Relaxed surfaces of MnCrFeO4 (Imma)

Miller indices refer to the conventional cell with roughly a = 6.0 Å, b = 6.0 Å, c = 8.5 Å. A slab's termination, or an adsorbate's site, needn't be the most stable one. Unless it was free, the lattice is the bulk crystal's, which may come from another functional.

A (110) slab with O2H added as an adsorbate (8 Cr, 8 Fe, 1 H, 8 Mn and 34 O atoms, net moment 23 μB), relaxed in r2SCAN+U with the first 15 atoms held:
59
Lattice="6.0053 0 0 -0.0296 12.0105 0 0 0 22.7832" pbc="T T F"
Mn 3.534 6.061 6.566
O 1.956 7.406 6.811
O 1.524 4.322 7.018
O 1.511 1.715 7.072
O 1.493 10.156 7.083
Fe 0.063 2.954 7.219
Cr 2.955 2.974 7.242
O 4.417 4.411 7.178
O 4.601 7.667 7.228
Cr 3.003 8.992 7.219
Fe 5.957 9.13 7.218
O 4.444 10.291 7.236
O 4.486 1.786 7.292
Mn 1.49 11.986 8.039
Mn 1.325 5.992 8.133
O 3.14 8.97 9.134
Cr 4.51 1.506 9.238
O 3.148 2.995 9.161
O 5.824 3.033 9.188
O 5.841 8.986 9.18
Fe 4.473 10.581 9.199
O 3.133 0.02 9.307
O 5.875 0.02 9.333
Fe 4.47 4.507 9.278
O 3.11 6.041 9.28
Cr 4.491 7.531 9.272
O 5.795 6.047 9.397
Mn 1.469 3.008 10.29
Mn 1.475 9.046 10.32
O 4.533 1.279 11.274
O 4.487 4.738 11.316
Fe 2.987 6.055 11.325
O 4.485 7.412 11.262
O 4.492 10.626 11.253
Cr -0.026 11.986 11.329
Fe 2.983 11.974 11.324
O 1.468 1.35 11.365
O 1.438 4.682 11.442
Cr 5.965 6.047 11.368
O 1.463 7.367 11.425
O 1.464 10.661 11.529
Mn 4.482 9.063 12.574
O 0.137 0.097 13.34
Fe 1.474 1.619 13.287
Cr 1.464 4.44 13.343
O 2.83 0.135 13.356
Mn 4.483 1.488 13.398
Mn 4.46 4.496 13.418
O 0.122 5.892 13.363
O 2.785 5.891 13.386
Fe 1.463 7.561 13.369
O 0.237 9.04 13.488
Cr 1.443 10.546 13.531
O 0.069 3.017 13.632
O 2.869 3.031 13.598
O 2.757 9.026 13.637
H 2.881 9.427 15.156
O 1.573 10.707 15.388
O 2.566 9.979 15.962

A (110) slab (8 Cr, 8 Fe, 8 Mn and 32 O atoms, net moment 24 μB), relaxed in r2SCAN+U with the first 15 atoms held:
56
Lattice="6.0053 0 0 -0.0296 12.0105 0 0 0 22.7832" pbc="T T F"
Mn 3.534 6.061 6.566
O 1.956 7.406 6.811
O 1.524 4.322 7.018
O 1.511 1.715 7.072
O 1.493 10.156 7.083
Fe 0.063 2.954 7.219
Cr 2.955 2.974 7.242
O 4.417 4.411 7.178
O 4.601 7.667 7.228
Cr 3.003 8.992 7.219
Fe 5.957 9.13 7.218
O 4.444 10.291 7.236
O 4.486 1.786 7.292
Mn 1.49 11.986 8.039
Mn 1.325 5.992 8.133
O 3.145 8.97 9.134
Cr 4.509 1.509 9.233
O 3.147 2.995 9.16
O 5.823 3.033 9.188
O 5.84 8.986 9.179
Fe 4.474 10.578 9.201
O 3.134 0.02 9.312
O 5.872 0.024 9.328
Fe 4.467 4.51 9.283
O 3.108 6.042 9.284
Cr 4.493 7.527 9.275
O 5.796 6.044 9.4
Mn 1.469 3.008 10.29
Mn 1.481 9.007 10.304
O 4.538 1.289 11.274
O 4.476 4.731 11.317
Fe 2.981 6.058 11.336
O 4.485 7.408 11.265
O 4.5 10.63 11.259
Cr -0.027 11.995 11.318
Fe 3.004 11.986 11.329
O 1.483 1.346 11.366
O 1.436 4.673 11.447
Cr 5.96 6.038 11.378
O 1.448 7.356 11.438
O 1.462 10.665 11.481
Mn 4.506 9.057 12.601
O 0.147 0.088 13.331
Fe 1.477 1.61 13.288
Cr 1.459 4.432 13.347
O 2.825 0.118 13.391
Mn 4.491 1.484 13.4
Mn 4.455 4.491 13.42
O 0.111 5.866 13.368
O 2.778 5.885 13.395
Fe 1.484 7.58 13.389
Cr 1.48 10.503 13.391
O 2.74 9.037 13.53
O 0.072 3.001 13.646
O 2.872 3.021 13.611
O 0.232 9.034 13.582
